Relaxed structures: F-43m AlSb(110) on Fm-3m LiI(110)

2 cells of AlSb(110) on 2 of LiI(110), with [1-12] along [1-1-2]; the film is strained by −3.2% and −3.2% in the plane and +2.3% along its normal. The learned potential PET-MAD placed the film on the substrate, for up to three pairs of terminations. DFT then relaxed up to 6 Å on each side of the interface, with the rest of the substrate held and the rest of the film rigid, and the same atoms of each slab alone.

The interface (22 Al, 18 I, 18 Li and 22 Sb atoms), relaxed in r2SCAN+rVV10:
80
Lattice="4.2215 5.9701 0 -4.2215 5.9701 0 0 0 56" pbc="T T F"
I 0.007 2.985 7.219
I 0.007 8.955 7.219
Li 0.002 0.009 7.647
Li 0.002 5.979 7.647
Li -2.101 2.994 9.143
Li -2.101 8.965 9.143
I -2.108 5.973 9.428
I 2.113 5.973 9.428
I -0.002 2.979 11.472
I -0.002 8.949 11.472
Li 0.001 0.003 11.559
Li 0.001 5.973 11.559
Li -2.111 2.985 13.557
Li 2.111 2.985 13.557
I -2.111 5.97 13.557
I 2.111 5.97 13.557
Li 0 0 15.668
I 0 2.985 15.668
Li 0 5.97 15.668
I 0 8.955 15.668
Li -2.111 2.985 17.779
Li 2.111 2.985 17.779
I -2.111 5.97 17.779
I 2.111 5.97 17.779
Li -0.002 0.007 19.845
Li -0.001 5.978 19.845
I -0.002 2.991 19.883
I -0.002 8.961 19.883
I -2.114 5.981 21.92
I 2.107 5.981 21.92
Li -2.115 3.045 21.979
Li 2.107 3.045 21.98
Li -0.005 0.096 23.988
I -0.006 2.923 24.041
Li -0.005 6.066 23.988
I -0.005 8.893 24.041
Sb -2.118 5.761 26.118
Sb 2.104 5.761 26.118
Al -0.007 4.23 26.496
Al -0.007 10.201 26.496
Al -2.118 6.988 28.447
Al 2.103 6.988 28.447
Sb -0.008 2.573 28.531
Sb -0.007 8.543 28.531
Al -0.008 4.043 30.733
Sb -2.119 5.595 30.709
Sb 2.103 5.595 30.71
Al -0.008 10.014 30.733
Sb -0.008 2.597 32.947
Al -2.118 7.02 32.947
Al 2.103 7.02 32.947
Sb -0.008 8.568 32.947
Al -0.008 4.035 35.176
Sb -2.119 5.582 35.176
Sb 2.103 5.582 35.176
Al -0.008 10.005 35.176
Sb -0.008 2.597 37.406
Al -2.118 7.02 37.406
Al 2.103 7.02 37.406
Sb -0.008 8.568 37.406
Al -0.008 4.035 39.635
Sb -2.119 5.582 39.635
Sb 2.103 5.582 39.635
Al -0.008 10.005 39.635
Sb -0.008 2.597 41.865
Al -2.118 7.02 41.865
Al 2.103 7.02 41.865
Sb -0.008 8.568 41.865
Al -0.011 4.062 44.054
Sb -2.12 5.616 44.123
Sb 2.101 5.616 44.123
Al -0.011 10.032 44.054
Sb -0.007 2.593 46.253
Sb -0.007 8.563 46.253
Al -2.118 6.993 46.434
Al 2.103 6.993 46.434
Al -0.02 4.561 47.976
Al -0.02 10.531 47.976
Sb -2.129 5.821 48.84
Sb 2.093 5.821 48.84

The strained slab of F-43m AlSb(110) alone (22 Al and 22 Sb atoms), relaxed in r2SCAN+rVV10:
44
Lattice="4.2215 5.9701 0 -4.2215 5.9701 0 0 0 36" pbc="T T F"
Sb -2.125 5.837 6.563
Sb 2.096 5.837 6.563
Al -0.014 4.544 7.385
Al -0.014 10.514 7.385
Al -2.123 6.999 8.975
Al 2.099 6.999 8.975
Sb -0.012 2.595 9.141
Sb -0.012 8.565 9.141
Al -0.011 4.065 11.348
Sb -2.122 5.626 11.279
Sb 2.1 5.626 11.278
Al -0.011 10.035 11.348
Sb -0.01 2.607 13.541
Al -2.12 7.029 13.541
Al 2.101 7.029 13.541
Sb -0.01 8.577 13.541
Al -0.01 4.044 15.771
Sb -2.121 5.592 15.77
Sb 2.101 5.592 15.77
Al -0.01 10.014 15.771
Sb -0.01 2.607 18
Al -2.12 7.029 18
Al 2.101 7.029 18
Sb -0.01 8.577 18
Al -0.01 4.044 20.23
Sb -2.121 5.592 20.23
Sb 2.101 5.592 20.23
Al -0.01 10.014 20.23
Sb -0.01 2.607 22.459
Al -2.12 7.029 22.459
Al 2.101 7.029 22.459
Sb -0.01 8.577 22.459
Al -0.013 4.071 24.648
Al -0.013 10.041 24.648
Sb -2.122 5.625 24.717
Sb 2.099 5.625 24.717
Sb -0.009 2.602 26.847
Sb -0.009 8.572 26.847
Al -2.12 7.002 27.028
Al 2.102 7.002 27.028
Al -0.022 4.57 28.57
Al -0.022 10.54 28.57
Sb -2.131 5.83 29.434
Sb 2.091 5.83 29.434
